Relaxed structures from a DFT study of these cases:
- a 2-atom Cu cluster on monolayer WS2
- a single Cu adatom on monolayer WS2
- a 3-atom Cu cluster on monolayer WS2
- a 4-atom Cu cluster on monolayer WS2
- a 5-atom Cu cluster on monolayer WS2
- a 6-atom Cu cluster on monolayer WS2

They can include metastable forms and reference structures, such as a clean host or a free molecule. Learned potentials proposed many of the starting structures, and made any amorphous part.

A slab (Cu5S32W16, net moment 1 μB), relaxed in rev-vdW-DF2:
53
Lattice="12.6932 0 0 6.3466 10.9926 0 0 0 21.6218" pbc="T T F"
S 1.586 0.917 1.991
S 4.762 0.917 1.993
S 7.932 0.917 1.996
S 11.106 0.916 1.992
S 3.174 3.664 1.993
S 6.347 3.662 1.993
S 9.518 3.662 1.986
S 12.696 3.662 1.991
S 4.759 6.412 1.991
S 7.924 6.404 1.985
S 11.115 6.407 1.983
S 14.283 6.412 1.991
S 6.341 9.164 1.979
S 9.522 9.172 1.985
S 12.695 9.164 1.986
S 15.866 9.161 1.992
W 7.93 8.246 3.547
W 0 -0.001 3.565
W 3.174 0.011 3.57
W 6.345 -0.001 3.571
W 9.52 0 3.569
W 1.588 2.748 3.569
W 4.759 2.749 3.569
W 11.106 2.75 3.565
W 7.933 2.75 3.571
W 3.174 5.495 3.568
W 6.337 5.49 3.57
W 9.522 5.497 3.553
W 12.703 5.491 3.567
W 4.761 8.245 3.565
W 11.107 8.242 3.553
W 14.278 8.244 3.566
S 1.584 0.916 5.147
S 4.762 0.918 5.15
S 7.934 0.916 5.146
S 11.107 0.917 5.143
S 3.174 3.664 5.148
S 6.346 3.662 5.15
S 9.521 3.674 5.142
S 12.693 3.659 5.145
S 4.758 6.415 5.147
S 7.925 6.407 5.139
S 11.113 6.409 5.139
S 14.284 6.415 5.144
S 6.353 9.157 5.133
S 9.52 9.17 5.139
S 12.685 9.154 5.142
S 15.866 9.16 5.143
Cu 8.181 6.642 7.297
Cu 10.681 6.657 7.331
Cu 9.445 8.831 7.297
Cu 7.357 8.577 8.441
Cu 9.392 7.403 9.157

A slab (Cu6S32W16), relaxed in r2SCAN+rVV10:
54
Lattice="12.6804 0 0 6.3402 10.9816 0 0 0 21.6" pbc="T T F"
S 1.593 0.919 2.001
S 4.753 0.914 1.998
S 7.927 0.916 2.002
S 11.097 0.913 2.001
S 3.168 3.66 1.999
S 6.339 3.66 1.999
S 9.509 3.657 2.001
S 12.682 3.657 1.993
S 4.755 6.406 2.003
S 7.921 6.408 2.002
S 11.094 6.406 1.988
S 14.272 6.409 1.997
S 6.339 9.153 2.002
S 9.508 9.154 1.994
S 12.685 9.153 1.997
S 15.853 9.152 2.008
W 12.681 5.489 3.547
W 11.094 8.238 3.549
W 0.005 0.003 3.564
W 3.169 0 3.56
W 6.336 0.001 3.561
W 9.51 0.001 3.566
W 1.585 2.744 3.56
W 4.75 2.742 3.556
W 7.919 2.743 3.563
W 11.102 2.743 3.556
W 3.168 5.487 3.564
W 6.335 5.486 3.563
W 9.511 5.491 3.568
W 4.756 8.236 3.567
W 7.926 8.243 3.557
W 14.263 8.235 3.564
S 1.587 0.916 5.128
S 4.755 0.915 5.123
S 7.922 0.913 5.129
S 11.099 0.916 5.128
S 3.17 3.659 5.124
S 6.345 3.663 5.136
S 9.518 3.65 5.127
S 12.671 3.673 5.134
S 4.753 6.405 5.13
S 7.92 6.417 5.128
S 11.104 6.41 5.119
S 14.261 6.402 5.124
S 9.516 9.138 5.135
S 6.343 9.155 5.129
S 12.676 9.151 5.124
S 15.85 9.152 5.126
Cu 11.9 4.327 7.15
Cu 7.173 4.125 7.182
Cu 9.697 8.142 7.154
Cu 8.341 6.191 7.345
Cu 9.538 4.128 7.362
Cu 10.605 6.122 8.002

A slab (Cu6S32W16), relaxed in r2SCAN+rVV10:
54
Lattice="12.6804 0 0 6.3402 10.9816 0 0 0 21.6" pbc="T T F"
S 1.586 0.914 1.996
S 4.756 0.914 2.002
S 7.924 0.912 1.998
S 11.096 0.914 1.997
S 3.169 3.66 1.999
S 6.334 3.66 1.993
S 9.513 3.659 1.983
S 12.681 3.661 1.997
S 4.754 6.406 2
S 7.922 6.411 1.993
S 11.098 6.408 1.999
S 14.266 6.405 2
S 6.34 9.153 1.999
S 9.512 9.152 2.001
S 12.677 9.153 2.004
S 15.851 9.151 1.999
W 7.928 2.752 3.545
W 9.506 5.485 3.545
W 0.003 0.003 3.561
W 3.167 0.002 3.563
W 6.337 0 3.566
W 9.516 -0.001 3.561
W 1.584 2.741 3.56
W 4.752 2.743 3.564
W 11.095 2.746 3.558
W 6.345 5.488 3.553
W 12.684 5.487 3.561
W 15.846 5.487 3.562
W 7.925 8.24 3.563
W 11.093 8.239 3.566
W 14.265 8.236 3.565
W 17.437 8.242 3.562
S 1.584 0.916 5.129
S 4.751 0.914 5.132
S 7.934 0.927 5.125
S 11.098 0.917 5.127
S 3.165 3.657 5.129
S 6.335 3.652 5.139
S 9.52 3.655 5.134
S 12.68 3.657 5.127
S 4.758 6.404 5.125
S 7.93 6.414 5.138
S 11.09 6.392 5.125
S 14.264 6.406 5.129
S 6.34 9.157 5.129
S 9.509 9.155 5.131
S 12.681 9.151 5.132
S 15.85 9.152 5.129
Cu 8.09 1.934 7.127
Cu 10.296 5.752 7.126
Cu 5.578 5.924 7.151
Cu 6.748 3.877 7.375
Cu 7.94 5.939 7.364
Cu 9.031 3.937 7.944

A slab (Cu6S32W16), relaxed in r2SCAN+rVV10:
54
Lattice="12.6804 0 0 6.3402 10.9816 0 0 0 21.6" pbc="T T F"
S 1.591 0.921 1.998
S 4.76 0.923 2.007
S 7.922 0.904 2.002
S 11.09 0.918 1.994
S 3.176 3.66 2.009
S 6.34 3.651 1.988
S 9.511 3.652 1.979
S 12.685 3.664 2.002
S 4.739 6.406 1.993
S 7.923 6.41 1.967
S 11.105 6.409 2.001
S 14.262 6.401 2.016
S 12.678 9.144 2.018
S 15.844 9.143 2.009
S 6.323 9.164 1.98
S 9.532 9.163 1.989
W 6.331 5.489 3.534
W 9.511 5.484 3.535
W 7.924 8.258 3.521
W 3.174 0.008 3.562
W 6.337 0 3.574
W 9.513 -0.001 3.565
W 12.677 0.01 3.553
W 1.587 2.746 3.566
W 4.763 2.75 3.571
W 7.931 2.745 3.552
W 11.095 2.748 3.554
W 3.169 5.485 3.573
W 12.676 5.483 3.574
W 4.761 8.228 3.559
W 11.086 8.226 3.575
W 14.264 8.229 3.579
S 1.583 0.917 5.127
S 4.756 0.92 5.136
S 7.929 0.918 5.127
S 11.095 0.921 5.123
S 3.171 3.655 5.138
S 6.378 3.683 5.14
S 9.5 3.668 5.122
S 12.678 3.651 5.133
S 4.777 6.391 5.146
S 7.921 6.417 5.095
S 14.263 6.399 5.141
S 12.675 9.148 5.139
S 15.86 9.149 5.131
S 6.35 9.159 5.115
S 9.494 9.151 5.126
S 11.062 6.381 5.158
Cu 7.628 4.761 7.029
Cu 9.76 6.132 7.071
Cu 5.744 6.334 7.189
Cu 9.095 8.446 7.209
Cu 6.684 8.541 7.217
Cu 7.813 6.766 8.234

A slab (Cu6S32W16), relaxed in r2SCAN+rVV10:
54
Lattice="12.6804 0 0 6.3402 10.9816 0 0 0 21.6" pbc="T T F"
S 1.583 0.911 1.995
S 4.759 0.909 2.003
S 7.931 0.912 2.003
S 11.092 0.921 1.997
S 3.163 3.642 1.978
S 6.349 3.644 1.981
S 9.511 3.672 2.007
S 12.675 3.67 2.003
S 4.755 6.403 1.971
S 7.939 6.416 1.995
S 11.092 6.405 2.015
S 14.248 6.419 1.995
S 9.514 9.149 2.01
S 12.684 9.149 2.016
S 6.344 9.152 1.988
S 15.846 9.153 1.998
W 4.756 2.752 3.548
W 6.351 5.476 3.528
W 15.836 5.475 3.526
W 4.758 8.239 3.541
W 3.167 0.002 3.566
W 6.346 0.002 3.571
W 9.518 0.002 3.563
W 12.675 0.002 3.555
W 7.931 2.742 3.562
W 11.095 2.749 3.564
W 14.259 2.74 3.556
W 9.507 5.496 3.576
W 12.678 5.494 3.573
W 7.916 8.242 3.565
W 11.096 8.233 3.578
W 14.278 8.238 3.574
S 1.579 0.914 5.124
S 4.755 0.926 5.124
S 7.933 0.916 5.131
S 11.099 0.921 5.127
S 3.162 3.662 5.12
S 6.345 3.668 5.128
S 9.511 3.659 5.133
S 12.68 3.657 5.13
S 4.752 6.377 5.092
S 7.888 6.419 5.144
S 11.094 6.406 5.144
S 14.291 6.405 5.14
S 6.327 9.154 5.134
S 9.505 9.156 5.133
S 12.684 9.154 5.138
S 15.876 9.149 5.151
Cu 17.245 8.007 6.888
Cu 6.68 6.646 7.114
Cu 3.543 4.277 7.221
Cu 5.941 4.345 7.218
Cu 15.305 6.505 7.171
Cu 4.686 6.064 8.217

A slab (Cu6S32W16), relaxed in PBEsol:
54
Lattice="12.5852 0 0 6.2926 10.8991 0 0 0 21.4378" pbc="T T F"
S 1.573 0.907 1.962
S 4.72 0.91 1.968
S 7.865 0.91 1.968
S 11.013 0.911 1.965
S 3.148 3.632 1.966
S 6.29 3.634 1.97
S 9.439 3.633 1.962
S 12.583 3.632 1.965
S 4.723 6.355 1.971
S 7.864 6.359 1.97
S 11.01 6.357 1.968
S 14.159 6.356 1.963
S 6.295 9.083 1.966
S 9.438 9.082 1.968
S 12.582 9.085 1.966
S 15.733 9.082 1.963
W 0.003 0.004 3.533
W 3.143 0.002 3.533
W 6.289 0 3.534
W 1.571 2.721 3.531
W 4.717 2.723 3.539
W 7.869 2.731 3.529
W 11.009 2.727 3.537
W 6.297 5.447 3.537
W 9.435 5.443 3.53
W 12.589 5.446 3.531
W 15.728 5.446 3.532
W 7.866 8.178 3.538
W 11.01 8.178 3.534
W 14.158 8.174 3.532
W 17.306 8.18 3.532
W 15.737 10.897 3.53
S 1.572 0.91 5.102
S 4.715 0.905 5.105
S 7.874 0.911 5.098
S 11.014 0.909 5.103
S 3.139 3.631 5.104
S 6.286 3.623 5.128
S 9.449 3.627 5.135
S 12.586 3.631 5.102
S 11.014 6.349 5.099
S 4.718 6.359 5.101
S 7.871 6.369 5.127
S 14.158 6.359 5.1
S 6.291 9.089 5.104
S 9.439 9.088 5.105
S 12.587 9.082 5.102
S 15.73 9.083 5.1
Cu 8.037 1.906 7.076
Cu 10.234 5.71 7.076
Cu 5.536 5.882 7.104
Cu 6.698 3.841 7.343
Cu 7.888 5.901 7.337
Cu 8.983 3.896 7.891

A slab (Cu6S32W16), relaxed in rev-vdW-DF2:
54
Lattice="12.6932 0 0 6.3466 10.9926 0 0 0 21.6218" pbc="T T F"
S 1.588 0.916 1.986
S 4.761 0.915 1.992
S 7.933 0.913 1.989
S 11.105 0.915 1.987
S 3.173 3.664 1.99
S 6.341 3.665 1.985
S 9.522 3.663 1.976
S 12.693 3.666 1.987
S 4.76 6.412 1.991
S 7.93 6.416 1.985
S 11.109 6.414 1.989
S 14.28 6.412 1.992
S 6.346 9.16 1.99
S 9.522 9.16 1.992
S 12.69 9.162 1.996
S 15.867 9.161 1.992
W 0.003 0.003 3.562
W 3.17 0.002 3.565
W 6.344 0.001 3.569
W 9.524 0 3.566
W 1.585 2.744 3.562
W 4.756 2.746 3.566
W 11.107 2.748 3.562
W 7.935 2.753 3.552
W 6.35 5.494 3.561
W 9.517 5.492 3.552
W 12.696 5.493 3.566
W 15.863 5.493 3.566
W 4.761 8.249 3.566
W 7.933 8.249 3.566
W 11.104 8.247 3.569
W 14.28 8.245 3.57
S 1.585 0.917 5.143
S 4.755 0.915 5.146
S 7.941 0.928 5.142
S 11.111 0.918 5.142
S 3.168 3.66 5.144
S 9.528 3.66 5.148
S 12.693 3.659 5.142
S 4.763 6.411 5.143
S 11.1 6.399 5.142
S 14.279 6.412 5.146
S 6.347 9.168 5.144
S 9.518 9.166 5.146
S 12.694 9.16 5.148
S 15.867 9.161 5.146
S 6.343 3.655 5.153
S 7.939 6.42 5.153
Cu 8.093 1.897 7.211
Cu 10.337 5.783 7.211
Cu 5.56 5.949 7.234
Cu 6.742 3.872 7.438
Cu 7.95 5.965 7.434
Cu 9.061 3.929 8.009

A slab (Cu6S32W16), relaxed in PBEsol:
54
Lattice="12.5852 0 0 6.2926 10.8991 0 0 0 21.4378" pbc="T T F"
S 9.437 3.628 1.948
S 7.863 6.363 1.944
S 1.579 0.914 1.967
S 4.725 0.916 1.975
S 7.862 0.897 1.968
S 11.008 0.911 1.96
S 3.152 3.632 1.977
S 6.295 3.625 1.958
S 12.591 3.636 1.969
S 4.706 6.356 1.962
S 11.018 6.36 1.97
S 14.155 6.354 1.982
S 6.277 9.093 1.952
S 9.459 9.092 1.961
S 12.583 9.075 1.985
S 15.726 9.074 1.976
W 3.151 0.007 3.536
W 6.29 0 3.545
W 9.441 0 3.536
W 12.582 0.009 3.526
W 1.575 2.725 3.539
W 4.728 2.73 3.543
W 7.871 2.724 3.524
W 11.01 2.729 3.525
W 3.146 5.444 3.544
W 6.286 5.449 3.512
W 9.436 5.444 3.513
W 12.58 5.441 3.544
W 4.725 8.165 3.533
W 7.865 8.195 3.502
W 11.004 8.163 3.548
W 14.157 8.167 3.551
S 1.57 0.91 5.102
S 4.72 0.915 5.111
S 7.871 0.911 5.102
S 11.012 0.917 5.098
S 3.148 3.628 5.112
S 9.425 3.644 5.103
S 12.581 3.623 5.107
S 6.334 3.656 5.119
S 4.741 6.341 5.122
S 10.979 6.33 5.134
S 14.155 6.35 5.114
S 7.861 6.37 5.096
S 6.301 9.09 5.095
S 9.425 9.082 5.106
S 12.581 9.08 5.113
S 15.74 9.081 5.105
Cu 7.575 4.7 6.971
Cu 9.7 6.059 7.024
Cu 5.697 6.266 7.146
Cu 9.04 8.368 7.168
Cu 6.639 8.464 7.176
Cu 7.762 6.691 8.201

A slab (Cu6S32W16), relaxed in rev-vdW-DF2:
54
Lattice="12.6932 0 0 6.3466 10.9926 0 0 0 21.6218" pbc="T T F"
S 1.592 0.921 1.987
S 4.765 0.923 1.997
S 7.93 0.905 1.992
S 11.102 0.918 1.983
S 3.179 3.665 1.999
S 6.347 3.657 1.98
S 9.519 3.659 1.97
S 12.698 3.67 1.991
S 4.746 6.412 1.985
S 7.931 6.416 1.965
S 11.114 6.416 1.993
S 14.277 6.408 2.007
S 6.331 9.171 1.973
S 9.54 9.171 1.982
S 12.69 9.152 2.009
S 15.861 9.152 2
W 6.339 5.495 3.543
W 9.52 5.49 3.543
W 7.932 8.265 3.53
W 3.177 0.009 3.565
W 6.344 0 3.576
W 9.522 -0.001 3.568
W 12.69 0.011 3.555
W 1.588 2.749 3.567
W 7.938 2.748 3.554
W 4.767 2.753 3.573
W 11.107 2.751 3.554
W 3.173 5.491 3.576
W 12.689 5.489 3.577
W 4.766 8.236 3.565
W 11.098 8.233 3.579
W 14.278 8.237 3.583
S 1.584 0.92 5.141
S 7.937 0.919 5.143
S 11.107 0.923 5.138
S 9.511 3.669 5.135
S 12.69 3.654 5.146
S 7.93 6.421 5.122
S 6.356 9.169 5.13
S 9.505 9.162 5.141
S 15.875 9.159 5.147
S 4.761 0.921 5.151
S 3.174 3.659 5.152
S 6.384 3.684 5.154
S 4.781 6.397 5.162
S 11.072 6.386 5.174
S 14.277 6.406 5.157
S 12.688 9.158 5.155
Cu 7.634 4.762 7.111
Cu 9.8 6.146 7.163
Cu 5.724 6.35 7.265
Cu 9.121 8.489 7.281
Cu 6.678 8.587 7.287
Cu 7.821 6.795 8.323
